Relaxed structures from a DFT study of B on Si's site at the Si core of the basal 90° Shockley partial in SiC (P63mc)

They can include metastable forms and reference structures, such as a clean host or a free molecule. Learned potentials proposed many of the starting structures, and made any amorphous part.

The defect in the dipole's cell (BC448Si447, charge -1), relaxed in r2SCAN:
896
Lattice="19.5527 -20.1928 -1.5565 17.7566 20.1928 1.5522 0 0 12.3107" pbc="T T T"
Si 8.976 -2.388 -0.186
C 8.891 -5.506 -0.063
C 17.576 -17.966 -0.015
Si 19.366 -17.343 -0.01
C 19.454 -15.45 -0.011
Si 15.933 -14.799 -0.013
Si 21.241 -14.824 -0.012
C 15.969 -12.907 -0.012
C 21.283 -12.921 -0.014
Si 14.203 -12.281 -0.013
Si 19.511 -12.288 -0.012
Si 24.853 -12.308 -0.021
C 14.204 -10.405 -0.013
C 19.521 -10.396 -0.012
C 24.866 -10.397 -0.015
Si 12.428 -9.795 -0.014
Si 17.742 -9.766 -0.011
Si 23.084 -9.753 -0.013
Si 28.433 -9.756 -0.016
C 12.412 -7.919 -0.019
C 17.721 -7.873 -0.011
C 23.076 -7.844 -0.01
C 28.442 -7.828 -0.009
Si 8.884 -7.357 -0.035
Si 14.172 -7.285 -0.012
Si 19.491 -7.24 -0.01
Si 24.858 -7.193 -0.009
Si 30.232 -7.197 -0.016
C 14.131 -5.407 -0.009
C 19.438 -5.351 -0.008
C 24.829 -5.286 -0.003
C 30.258 -5.281 -0.018
Si 10.646 -4.889 -0.019
Si 5.409 -4.814 -0.022
Si 15.876 -4.749 -0.007
Si 21.204 -4.704 -0.009
Si 32.078 -4.684 -0.012
Si 26.618 -4.607 0.031
C 10.654 -3.057 -0.009
C 5.491 -2.927 -0.019
C 15.776 -2.858 0.001
C 21.089 -2.81 -0.011
C 32.163 -2.781 -0.017
Si 13.992 -2.255 0.003
Si 3.79 -2.239 0.01
Si 19.272 -2.197 -0.005
Si 24.651 -2.106 0.012
Si 30.37 -2.097 -0.029
C 13.788 -0.367 0.027
C 19.063 -0.313 -0.002
C 36.01 -0.303 -0.007
C 26.555 -2.689 0.092
C 4.054 -0.346 0.07
Si 5.932 0.243 0.121
Si 11.994 0.228 0.07
B 27.148 0.586 0.376
Si 9.408 0.203 1.201
Si 25.212 0.539 1.339
C 8.073 -3.029 1.362
C 8.969 2.095 1.412
C 20.23 -17.98 1.532
Si 22.037 -17.363 1.535
C 22.119 -15.466 1.528
C 16.803 -15.434 1.525
Si 23.919 -14.85 1.521
Si 18.58 -14.81 1.526
C 13.326 -12.885 1.528
C 18.622 -12.913 1.526
C 23.953 -12.939 1.52
Si 16.854 -12.284 1.526
Si 22.178 -12.294 1.525
C 11.549 -10.414 1.526
C 16.86 -10.399 1.526
C 22.191 -10.394 1.526
C 27.54 -10.407 1.522
Si 9.773 -9.812 1.524
Si 15.084 -9.779 1.526
Si 20.409 -9.761 1.528
Si 25.761 -9.75 1.524
C 9.765 -7.945 1.511
C 15.064 -7.895 1.525
C 20.392 -7.862 1.529
C 25.762 -7.83 1.529
Si 11.53 -7.328 1.526
Si 16.825 -7.257 1.528
Si 22.169 -7.222 1.529
Si 27.548 -7.18 1.534
C 6.257 -5.458 1.515
C 11.51 -5.466 1.529
C 16.774 -5.372 1.532
C 22.12 -5.33 1.531
C 27.555 -5.265 1.546
Si 8.03 -4.879 1.457
Si 13.243 -4.789 1.529
Si 18.529 -4.725 1.532
Si 23.895 -4.669 1.533
Si 29.375 -4.636 1.532
C 2.888 -2.872 1.54
C 13.169 -2.897 1.541
C 18.415 -2.833 1.534
C 23.779 -2.779 1.535
C 29.438 -2.737 1.53
Si 6.373 -2.359 1.525
Si 11.398 -2.313 1.526
Si 16.615 -2.217 1.541
Si 21.948 -2.173 1.533
Si 33.113 -2.171 1.525
C 1.344 -0.317 1.55
C 21.703 -0.293 1.53
C 33.357 -0.28 1.497
Si 19.907 0.327 1.541
Si 35.155 0.336 1.522
Si 29.86 0.398 1.493
C 3.353 2.194 1.55
C 14.385 2.177 1.549
C 19.73 2.22 1.542
C 24.92 2.377 1.547
Si 5.181 2.797 1.543
Si 10.754 2.757 1.514
Si 16.159 2.821 1.545
Si 21.478 2.862 1.54
Si 31.844 2.888 1.539
C 5.249 4.697 1.534
C 10.689 4.66 1.53
C 16.07 4.712 1.542
C 21.398 4.748 1.545
C 31.917 4.777 1.542
Si 7.056 5.309 1.508
Si 12.471 5.316 1.539
Si 17.842 5.354 1.543
Si 28.421 5.446 1.545
C 7.078 7.231 1.526
C 12.444 7.227 1.54
C 17.799 7.25 1.543
C 23.119 7.28 1.548
C 28.426 7.317 1.542
Si 10.655 7.857 1.537
Si 16.014 7.87 1.542
Si 21.344 7.884 1.545
Si 26.651 7.908 1.548
C 10.658 9.774 1.541
C 16.007 9.765 1.543
C 21.329 9.764 1.542
C 26.644 9.773 1.539
Si 14.229 10.404 1.543
Si 19.559 10.395 1.543
Si 24.868 10.379 1.54
C 24.867 12.248 1.535
C 14.251 12.31 1.546
C 19.572 12.286 1.544
Si 16.039 12.931 1.546
Si 21.348 12.897 1.542
C 16.095 14.824 1.548
C 21.39 14.78 1.542
Si 17.89 15.45 1.548
Si 27.64 -2.029 1.578
C 11.158 -0.422 1.592
C 16.396 -0.331 1.558
C 28.054 -0.165 1.621
Si 3.15 0.302 1.567
Si 14.576 0.284 1.582
C 30.076 2.288 1.555
Si 26.675 2.956 1.579
C 26.668 4.832 1.571
Si 23.152 5.398 1.551
C 18.004 17.346 1.554
Si 16.254 17.995 1.551
C 6.746 -0.524 1.758
C 8.279 -0.528 2.471
Si 8.809 -2.359 2.905
Si 8.883 -7.344 3.045
C 8.879 -5.482 3.02
Si 10.619 -4.834 3.049
Si 24.695 -2.105 3.038
C 24.453 -0.225 2.973
C 30.792 -0.247 2.989
Si 22.591 0.36 3.035
Si 32.539 0.359 3.04
Si 7.942 2.719 2.971
C 7.955 4.642 3.025
C 17.57 -17.965 3.063
Si 19.361 -17.342 3.067
C 19.45 -15.449 3.066
Si 15.945 -14.785 3.066
Si 21.239 -14.823 3.065
C 15.976 -12.899 3.066
C 21.282 -12.921 3.064
Si 14.207 -12.28 3.067
Si 19.51 -12.288 3.065
Si 24.855 -12.309 3.057
C 14.207 -10.406 3.066
C 19.52 -10.396 3.066
C 24.867 -10.398 3.063
Si 12.431 -9.799 3.064
Si 17.741 -9.768 3.066
Si 23.085 -9.753 3.065
Si 28.433 -9.755 3.064
C 12.419 -7.929 3.059
C 17.72 -7.875 3.067
C 23.078 -7.844 3.068
C 28.441 -7.828 3.073
Si 14.174 -7.286 3.063
Si 19.49 -7.241 3.068
Si 24.86 -7.193 3.068
Si 30.232 -7.198 3.074
C 14.134 -5.408 3.064
C 19.436 -5.352 3.071
C 24.834 -5.286 3.068
C 30.259 -5.282 3.081
Si 5.41 -4.82 3.064
Si 15.876 -4.747 3.07
Si 21.203 -4.705 3.07
Si 32.083 -4.691 3.072
Si 26.624 -4.605 3.071
C 5.497 -2.941 3.072
C 10.576 -2.938 3.056
C 15.773 -2.854 3.078
C 21.083 -2.815 3.07
C 32.177 -2.799 3.075
C 26.575 -2.677 3.072
Si 3.785 -2.249 3.08
Si 13.983 -2.249 3.085
Si 19.27 -2.199 3.074
Si 30.4 -2.104 3.062
C 3.973 -0.35 3.109
C 13.703 -0.366 3.14
C 19.053 -0.315 3.072
C 35.998 -0.302 3.073
Si 5.766 0.24 3.145
Si 0.5 0.321 3.092
Si 17.255 0.31 3.085
C 6.069 2.131 3.066
C 11.664 2.119 3.086
C 17.074 2.204 3.082
C 22.362 2.246 3.079
C 32.703 2.253 3.072
C 27.522 2.384 3.15
Si 13.457 2.782 3.089
Si 18.832 2.842 3.078
Si 24.085 2.918 3.091
Si 34.476 2.868 3.074
Si 29.268 2.993 3.089
C 13.379 4.681 3.08
C 18.743 4.73 3.081
C 24.034 4.795 3.1
C 29.299 4.849 3.083
Si 9.759 5.28 3.064
Si 15.16 5.335 3.082
Si 20.505 5.371 3.082
Si 25.788 5.432 3.102
Si 31.066 5.431 3.08
C 9.758 7.209 3.074
C 15.123 7.239 3.081
C 20.464 7.261 3.083
C 25.771 7.305 3.09
Si 7.978 7.866 3.069
Si 13.334 7.862 3.081
Si 18.685 7.877 3.082
Si 23.997 7.898 3.086
Si 29.309 7.912 3.081
C 13.332 9.768 3.082
C 18.672 9.765 3.082
C 23.984 9.767 3.08
Si 11.553 10.423 3.081
Si 16.899 10.399 3.082
Si 22.213 10.387 3.081
C 11.568 12.346 3.084
C 16.919 12.298 3.084
C 22.217 12.269 3.08
Si 18.699 12.918 3.084
Si 23.991 12.865 3.073
Si 13.365 12.955 3.083
C 18.753 14.808 3.086
C 13.41 14.853 3.085
Si 20.538 15.426 3.084
Si 15.219 15.469 3.086
C 15.327 17.366 3.087
Si 18.91 17.979 3.094
Si 11.824 0.219 3.187
Si 27.853 0.562 3.387
Si 8.341 0.213 4.293
C 8.058 -3.008 4.495
Si 29.945 0.536 4.452
C 8.797 2.081 4.502
C 20.228 -17.979 4.605
Si 22.034 -17.36 4.609
C 22.118 -15.464 4.602
C 16.802 -15.436 4.605
Si 18.58 -14.811 4.606
Si 23.918 -14.849 4.596
C 13.323 -12.891 4.607
C 18.622 -12.914 4.605
C 23.953 -12.938 4.596
Si 16.855 -12.283 4.606
Si 22.178 -12.294 4.602
C 11.55 -10.413 4.604
C 16.86 -10.398 4.606
C 22.191 -10.394 4.604
C 27.539 -10.408 4.599
Si 9.773 -9.813 4.599
Si 15.084 -9.777 4.605
Si 20.409 -9.76 4.605
Si 25.761 -9.749 4.602
C 9.766 -7.948 4.584
C 15.063 -7.892 4.604
C 20.394 -7.859 4.607
C 25.761 -7.827 4.607
Si 11.529 -7.326 4.589
Si 16.825 -7.257 4.606
Si 22.172 -7.219 4.607
Si 27.543 -7.17 4.612
C 6.258 -5.464 4.597
C 11.508 -5.46 4.582
C 16.773 -5.371 4.609
C 22.128 -5.323 4.608
C 27.533 -5.239 4.624
Si 8.022 -4.87 4.556
Si 13.25 -4.8 4.603
Si 18.529 -4.725 4.61
Si 23.907 -4.661 4.604
Si 29.337 -4.597 4.608
C 2.891 -2.866 4.62
C 13.184 -2.919 4.613
C 18.415 -2.833 4.613
C 23.814 -2.76 4.596
C 29.336 -2.631 4.604
Si 11.417 -2.366 4.626
Si 6.377 -2.3 4.608
Si 16.616 -2.218 4.617
Si 21.959 -2.168 4.601
Si 33.119 -2.172 4.605
C 1.359 -0.317 4.639
C 16.411 -0.331 4.624
C 21.71 -0.29 4.572
C 33.346 -0.281 4.599
Si 14.601 0.286 4.64
Si 19.908 0.327 4.598
Si 35.147 0.337 4.613
Si 25.132 0.385 4.59
C 3.367 2.188 4.633
C 14.401 2.18 4.623
C 19.726 2.22 4.616
C 24.961 2.284 4.634
C 30.134 2.386 4.618
Si 10.685 2.684 4.598
Si 5.201 2.782 4.627
Si 16.166 2.824 4.62
Si 21.472 2.861 4.614
Si 31.882 2.931 4.614
C 10.656 4.62 4.609
C 5.256 4.688 4.614
C 16.074 4.714 4.619
C 21.396 4.749 4.621
C 31.938 4.806 4.618
Si 7.063 5.296 4.587
Si 12.454 5.296 4.616
Si 17.844 5.355 4.62
Si 23.147 5.41 4.626
Si 28.425 5.442 4.63
C 7.08 7.223 4.604
C 12.436 7.216 4.617
C 17.8 7.251 4.62
C 23.116 7.288 4.624
C 28.426 7.313 4.624
Si 10.653 7.857 4.614
Si 16.016 7.87 4.62
Si 21.342 7.887 4.622
Si 26.651 7.908 4.626
C 10.658 9.775 4.618
C 16.007 9.766 4.62
C 21.328 9.766 4.62
C 26.644 9.771 4.616
Si 14.23 10.406 4.62
Si 19.558 10.395 4.621
Si 24.869 10.381 4.617
C 14.251 12.313 4.622
C 19.571 12.286 4.622
C 24.868 12.253 4.612
Si 16.04 12.932 4.623
Si 21.347 12.896 4.62
C 16.095 14.826 4.625
C 21.389 14.778 4.621
Si 17.89 15.451 4.625
C 18.003 17.349 4.631
Si 16.249 17.995 4.628
Si 27.379 -2.055 4.669
C 6.595 -0.403 4.687
Si 3.178 0.297 4.665
Si 26.671 2.969 4.675
C 26.663 4.832 4.652
C 11.027 -0.536 4.836
C 26.907 -0.227 4.795
C 9.485 -0.556 5.512
Si 8.976 -2.388 5.97
C 17.576 -17.965 6.14
Si 19.366 -17.343 6.145
C 19.454 -15.449 6.144
Si 15.936 -14.797 6.144
Si 21.241 -14.824 6.143
C 15.97 -12.906 6.144
C 21.283 -12.921 6.142
Si 14.204 -12.278 6.144
Si 19.511 -12.288 6.143
Si 24.853 -12.307 6.135
C 14.205 -10.403 6.143
C 19.521 -10.396 6.144
C 24.866 -10.397 6.141
Si 12.429 -9.794 6.142
Si 17.742 -9.766 6.144
Si 23.084 -9.753 6.143
Si 28.432 -9.756 6.139
C 12.412 -7.919 6.137
C 17.722 -7.873 6.145
C 23.077 -7.843 6.146
C 28.441 -7.827 6.147
Si 8.884 -7.357 6.12
Si 14.172 -7.285 6.143
Si 19.492 -7.239 6.146
Si 24.859 -7.192 6.147
Si 30.233 -7.2 6.138
C 8.891 -5.506 6.092
C 14.131 -5.407 6.146
C 19.439 -5.35 6.148
C 30.259 -5.286 6.135
Si 10.646 -4.889 6.136
Si 5.409 -4.814 6.134
Si 15.877 -4.749 6.149
Si 21.206 -4.702 6.146
Si 32.078 -4.685 6.143
C 10.654 -3.058 6.146
C 5.491 -2.927 6.136
C 21.091 -2.808 6.144
C 32.16 -2.781 6.138
Si 19.273 -2.197 6.15
Si 30.368 -2.103 6.125
C 24.242 -0.26 6.102
C 36.006 -0.303 6.145
C 30.626 -0.213 6.073
Si 22.501 0.35 6.128
Si 32.481 0.371 6.12
C 11.691 2.12 6.141
Si 7.953 2.723 6.09
C 7.958 4.645 6.125
Si 9.76 5.284 6.144
Si 7.978 7.866 6.146
C 24.83 -5.282 6.152
Si 26.62 -4.609 6.187
C 15.776 -2.858 6.156
C 26.565 -2.679 6.248
Si 13.992 -2.255 6.158
Si 3.79 -2.239 6.165
Si 24.647 -2.11 6.167
C 13.788 -0.367 6.182
C 4.054 -0.346 6.225
C 19.066 -0.312 6.152
Si 11.994 0.228 6.226
Si 0.494 0.322 6.165
Si 17.251 0.31 6.165
C 6.099 2.14 6.183
C 17.072 2.203 6.162
C 22.349 2.245 6.152
C 32.693 2.256 6.153
C 27.514 2.355 6.231
Si 13.469 2.794 6.152
Si 18.832 2.839 6.158
Si 24.072 2.93 6.155
Si 29.265 2.942 6.175
Si 34.474 2.865 6.156
C 13.383 4.688 6.155
C 18.744 4.728 6.159
C 24.029 4.801 6.16
C 29.293 4.818 6.169
Si 15.163 5.338 6.156
Si 20.506 5.369 6.16
Si 25.785 5.437 6.183
Si 31.061 5.421 6.159
C 9.759 7.212 6.151
C 15.124 7.24 6.158
C 20.465 7.26 6.161
C 25.77 7.307 6.169
Si 13.335 7.861 6.155
Si 18.685 7.876 6.16
Si 23.996 7.898 6.163
Si 29.309 7.915 6.16
C 13.334 9.766 6.157
C 18.672 9.764 6.16
C 23.984 9.768 6.157
Si 11.555 10.418 6.158
Si 16.899 10.399 6.16
Si 22.212 10.387 6.158
C 11.573 12.335 6.161
C 16.918 12.298 6.161
C 22.217 12.268 6.158
Si 18.699 12.918 6.161
Si 23.992 12.863 6.153
Si 13.367 12.952 6.163
C 18.753 14.809 6.163
C 13.415 14.85 6.166
Si 20.539 15.429 6.162
Si 15.221 15.468 6.165
C 15.331 17.366 6.167
Si 18.911 17.98 6.174
Si 5.932 0.243 6.277
Si 27.175 0.538 6.527
Si 9.408 0.203 7.356
C 8.073 -3.029 7.517
Si 8.03 -4.879 7.612
Si 25.088 0.534 7.563
C 8.969 2.095 7.567
C 20.23 -17.98 7.687
Si 22.038 -17.363 7.69
C 22.119 -15.466 7.683
C 16.805 -15.433 7.682
Si 23.919 -14.85 7.676
Si 18.581 -14.809 7.682
C 13.325 -12.885 7.683
C 18.623 -12.913 7.682
C 23.954 -12.938 7.676
Si 16.855 -12.283 7.682
Si 22.178 -12.294 7.68
C 11.549 -10.414 7.682
C 16.86 -10.399 7.682
C 22.191 -10.393 7.682
C 27.54 -10.407 7.677
Si 9.773 -9.812 7.68
Si 15.084 -9.779 7.683
Si 20.409 -9.761 7.683
Si 25.761 -9.75 7.68
C 9.765 -7.945 7.667
C 15.064 -7.895 7.681
C 20.393 -7.861 7.685
C 25.762 -7.829 7.685
Si 11.53 -7.328 7.681
Si 16.825 -7.257 7.684
Si 22.169 -7.222 7.685
Si 27.548 -7.179 7.691
C 6.257 -5.458 7.67
C 11.51 -5.466 7.684
C 16.774 -5.371 7.687
C 22.121 -5.328 7.687
C 27.555 -5.26 7.705
Si 13.243 -4.789 7.684
Si 18.53 -4.725 7.687
Si 23.896 -4.668 7.69
Si 29.383 -4.649 7.689
C 2.888 -2.871 7.696
C 13.169 -2.897 7.697
C 18.416 -2.832 7.689
C 23.781 -2.776 7.694
C 29.453 -2.755 7.69
Si 6.373 -2.359 7.681
Si 11.398 -2.313 7.681
Si 16.615 -2.217 7.696
Si 21.947 -2.172 7.69
Si 33.112 -2.171 7.681
C 11.158 -0.422 7.747
C 1.343 -0.317 7.704
C 16.398 -0.331 7.713
C 21.705 -0.29 7.689
C 33.355 -0.28 7.651
Si 3.15 0.302 7.721
Si 14.576 0.284 7.737
Si 19.906 0.328 7.697
Si 35.155 0.336 7.676
Si 29.913 0.394 7.684
C 3.352 2.194 7.705
C 14.385 2.177 7.705
C 19.729 2.22 7.697
C 30.08 2.288 7.714
C 24.912 2.386 7.708
Si 5.181 2.797 7.698
Si 10.755 2.757 7.67
Si 16.159 2.82 7.7
Si 21.476 2.862 7.696
Si 31.852 2.891 7.699
C 5.249 4.697 7.69
C 10.689 4.66 7.685
C 16.07 4.712 7.697
C 21.399 4.748 7.701
C 26.666 4.844 7.732
C 31.92 4.779 7.698
Si 7.056 5.309 7.663
Si 12.471 5.316 7.694
Si 17.842 5.354 7.698
Si 23.152 5.399 7.708
Si 28.426 5.452 7.705
C 7.078 7.231 7.681
C 12.444 7.227 7.695
C 17.799 7.25 7.698
C 23.12 7.281 7.703
C 28.426 7.319 7.698
Si 10.655 7.857 7.692
Si 16.015 7.87 7.698
Si 21.344 7.884 7.7
Si 26.651 7.909 7.705
C 10.658 9.775 7.696
C 16.007 9.765 7.699
C 21.329 9.764 7.698
C 26.644 9.773 7.695
Si 14.229 10.404 7.698
Si 19.559 10.395 7.698
Si 24.868 10.379 7.696
C 24.867 12.248 7.69
C 14.251 12.31 7.701
C 19.572 12.286 7.699
Si 16.039 12.931 7.701
Si 21.348 12.897 7.697
C 16.095 14.825 7.703
C 21.39 14.78 7.698
Si 17.89 15.45 7.704
C 18.003 17.346 7.709
Si 16.252 17.995 7.705
Si 27.659 -2.082 7.772
Si 26.666 2.985 7.767
C 6.746 -0.524 7.913
C 28.146 -0.235 7.913
C 8.279 -0.528 8.626
Si 8.809 -2.359 9.06
Si 7.942 2.719 9.126
C 17.573 -17.965 9.22
Si 19.363 -17.342 9.223
C 19.451 -15.448 9.221
Si 15.945 -14.785 9.222
Si 21.239 -14.823 9.22
C 15.976 -12.899 9.222
C 21.282 -12.92 9.219
Si 14.205 -12.283 9.224
Si 19.51 -12.288 9.221
Si 24.855 -12.309 9.213
C 14.206 -10.408 9.222
C 19.52 -10.396 9.222
C 24.867 -10.398 9.218
Si 12.431 -9.799 9.22
Si 17.741 -9.767 9.222
Si 23.085 -9.753 9.221
Si 28.433 -9.755 9.219
C 12.419 -7.929 9.215
C 17.721 -7.875 9.223
C 23.078 -7.843 9.223
C 28.442 -7.828 9.229
Si 8.883 -7.344 9.201
Si 14.174 -7.286 9.218
Si 19.49 -7.24 9.224
Si 24.861 -7.192 9.224
Si 30.233 -7.199 9.231
C 8.879 -5.482 9.175
C 14.134 -5.408 9.219
C 19.436 -5.352 9.226
C 24.835 -5.284 9.226
C 30.261 -5.286 9.24
Si 5.41 -4.82 9.22
Si 10.619 -4.834 9.204
Si 15.876 -4.747 9.226
Si 21.203 -4.705 9.226
Si 32.085 -4.693 9.229
Si 26.625 -4.603 9.239
C 5.496 -2.941 9.227
C 10.576 -2.938 9.211
C 15.773 -2.854 9.233
C 21.083 -2.814 9.227
C 32.182 -2.801 9.233
C 26.577 -2.667 9.25
Si 3.785 -2.249 9.235
Si 13.983 -2.249 9.24
Si 19.27 -2.198 9.23
Si 24.691 -2.108 9.206
Si 30.408 -2.107 9.228
C 19.054 -0.315 9.229
C 35.999 -0.302 9.228
C 24.434 -0.23 9.171
C 30.818 -0.249 9.167
Si 0.5 0.321 9.247
Si 17.255 0.31 9.241
Si 22.577 0.36 9.212
Si 32.557 0.36 9.206
C 6.068 2.131 9.221
C 11.664 2.119 9.241
C 17.074 2.204 9.237
C 22.358 2.246 9.237
C 32.708 2.255 9.231
Si 13.457 2.782 9.244
Si 18.832 2.841 9.235
Si 34.48 2.869 9.231
C 7.955 4.642 9.18
C 13.379 4.681 9.235
C 18.743 4.729 9.236
C 29.299 4.847 9.239
Si 9.759 5.28 9.219
Si 15.16 5.335 9.237
Si 20.505 5.371 9.239
Si 31.066 5.431 9.238
C 9.758 7.209 9.229
C 15.123 7.239 9.237
C 20.464 7.261 9.238
C 25.771 7.304 9.249
Si 7.978 7.866 9.224
Si 13.334 7.862 9.236
Si 18.685 7.877 9.237
Si 23.996 7.898 9.242
Si 29.309 7.912 9.239
C 13.332 9.768 9.238
C 18.672 9.765 9.237
C 23.984 9.767 9.235
Si 11.553 10.423 9.236
Si 16.899 10.399 9.237
Si 22.213 10.387 9.236
C 11.568 12.345 9.24
C 16.918 12.298 9.239
C 22.217 12.269 9.235
Si 18.699 12.918 9.239
Si 23.991 12.865 9.229
Si 13.365 12.954 9.239
C 18.753 14.808 9.241
C 13.411 14.853 9.24
Si 20.538 15.426 9.239
Si 15.219 15.469 9.241
C 15.327 17.367 9.242
Si 18.909 17.979 9.249
C 3.972 -0.35 9.264
C 13.703 -0.366 9.295
Si 5.766 0.24 9.3
Si 11.825 0.219 9.342
C 27.524 2.375 9.312
Si 24.078 2.923 9.263
Si 29.27 2.991 9.253
C 24.032 4.798 9.258
Si 25.787 5.432 9.271
Si 27.862 0.562 9.649
Si 8.341 0.213 10.448
Si 29.963 0.537 10.63
C 9.766 -7.948 10.739
Si 11.529 -7.326 10.745
C 11.508 -5.46 10.737
Si 8.022 -4.87 10.711
C 8.058 -3.008 10.651
C 21.707 -0.291 10.74
C 8.796 2.081 10.657
Si 7.063 5.296 10.742
C 20.229 -17.979 10.761
Si 22.035 -17.359 10.765
C 22.118 -15.464 10.758
C 16.803 -15.436 10.76
Si 18.58 -14.811 10.761
Si 23.918 -14.848 10.751
C 13.319 -12.897 10.762
C 18.622 -12.914 10.76
C 23.953 -12.938 10.751
Si 16.855 -12.283 10.761
Si 22.178 -12.294 10.757
C 11.55 -10.414 10.759
C 16.86 -10.399 10.762
C 22.191 -10.394 10.759
C 27.539 -10.408 10.754
Si 9.773 -9.813 10.754
Si 15.084 -9.777 10.76
Si 20.409 -9.76 10.76
Si 25.761 -9.75 10.758
C 15.063 -7.892 10.759
C 20.394 -7.86 10.762
C 25.761 -7.828 10.763
Si 16.825 -7.257 10.762
Si 22.171 -7.22 10.762
Si 27.544 -7.17 10.768
C 6.258 -5.464 10.752
C 16.773 -5.372 10.764
C 22.126 -5.324 10.764
C 27.535 -5.241 10.782
Si 13.25 -4.8 10.758
Si 18.529 -4.726 10.765
Si 23.906 -4.662 10.763
Si 29.336 -4.591 10.766
C 2.891 -2.866 10.776
C 13.184 -2.919 10.768
C 18.414 -2.833 10.768
C 23.811 -2.764 10.755
C 29.339 -2.626 10.764
Si 11.417 -2.366 10.781
Si 6.377 -2.3 10.763
Si 16.616 -2.218 10.772
Si 21.959 -2.17 10.76
Si 33.124 -2.172 10.764
C 6.594 -0.403 10.842
C 1.359 -0.317 10.795
C 16.41 -0.331 10.779
C 33.359 -0.281 10.76
Si 3.178 0.297 10.821
Si 14.601 0.286 10.795
Si 19.906 0.327 10.759
Si 35.154 0.337 10.771
Si 25.168 0.387 10.788
C 3.367 2.188 10.789
C 14.401 2.18 10.778
C 19.725 2.219 10.772
C 24.955 2.283 10.79
C 30.138 2.387 10.778
Si 10.685 2.684 10.753
Si 5.201 2.782 10.782
Si 16.166 2.823 10.776
Si 21.471 2.861 10.775
Si 31.883 2.932 10.774
C 10.656 4.62 10.765
C 5.256 4.687 10.77
C 16.074 4.714 10.775
C 21.395 4.749 10.777
C 26.664 4.818 10.812
C 31.938 4.806 10.774
Si 12.454 5.296 10.771
Si 17.844 5.355 10.775
Si 23.145 5.411 10.785
Si 28.421 5.435 10.79
C 7.08 7.223 10.759
C 12.436 7.216 10.773
C 17.8 7.251 10.776
C 23.115 7.288 10.78
C 28.425 7.309 10.779
Si 10.653 7.857 10.769
Si 16.016 7.87 10.775
Si 21.342 7.887 10.777
Si 26.652 7.907 10.784
C 10.658 9.775 10.774
C 16.007 9.766 10.776
C 21.328 9.766 10.775
C 26.644 9.771 10.772
Si 14.23 10.406 10.776
Si 19.558 10.395 10.776
Si 24.87 10.38 10.773
C 14.251 12.313 10.778
C 19.571 12.286 10.777
C 24.868 12.253 10.767
Si 16.039 12.932 10.778
Si 21.347 12.896 10.775
C 16.095 14.826 10.78
C 21.389 14.778 10.776
Si 17.89 15.451 10.781
C 18.003 17.349 10.786
Si 16.25 17.995 10.783
Si 27.373 -2.01 10.861
Si 26.675 2.939 10.863
C 11.027 -0.536 10.991
C 26.926 -0.18 11.081
C 9.484 -0.556 11.667
C 30.643 -0.212 12.228
Si 7.953 2.723 12.245
C 24.254 -0.261 12.266
Si 0.496 0.322 12.321
Si 17.25 0.31 12.321
Si 22.518 0.35 12.292
Si 32.485 0.37 12.279
C 6.099 2.14 12.338
C 11.691 2.12 12.296
C 17.072 2.203 12.318
C 22.351 2.245 12.309
C 32.696 2.255 12.309
Si 13.469 2.794 12.308
Si 18.832 2.839 12.315
Si 24.077 2.926 12.314
Si 29.227 2.908 12.332
Si 34.475 2.865 12.312
C 7.958 4.645 12.28
C 13.383 4.688 12.31
C 18.743 4.728 12.315
C 24.029 4.8 12.316
C 29.282 4.8 12.323
Si 9.76 5.284 12.299
Si 15.163 5.338 12.312
Si 20.505 5.37 12.317
Si 25.787 5.431 12.34
Si 31.051 5.411 12.314
C 9.759 7.212 12.307
C 15.124 7.24 12.313
C 20.464 7.261 12.316
C 25.77 7.305 12.323
Si 7.978 7.866 12.301
Si 13.335 7.861 12.311
Si 18.685 7.877 12.315
Si 23.996 7.897 12.319
Si 29.308 7.913 12.315
C 13.334 9.766 12.313
C 18.672 9.765 12.315
C 23.984 9.767 12.313
Si 11.555 10.418 12.314
Si 16.899 10.399 12.315
Si 22.213 10.387 12.314
C 11.573 12.335 12.319
C 16.918 12.298 12.317
C 22.217 12.268 12.313
Si 18.699 12.918 12.316
Si 23.992 12.863 12.308
Si 13.368 12.952 12.319
C 13.416 14.849 12.322
C 18.753 14.809 12.318
Si 20.539 15.429 12.318
Si 15.222 15.468 12.321
C 15.334 17.365 12.323
Si 18.912 17.98 12.329
C 27.493 2.246 12.395
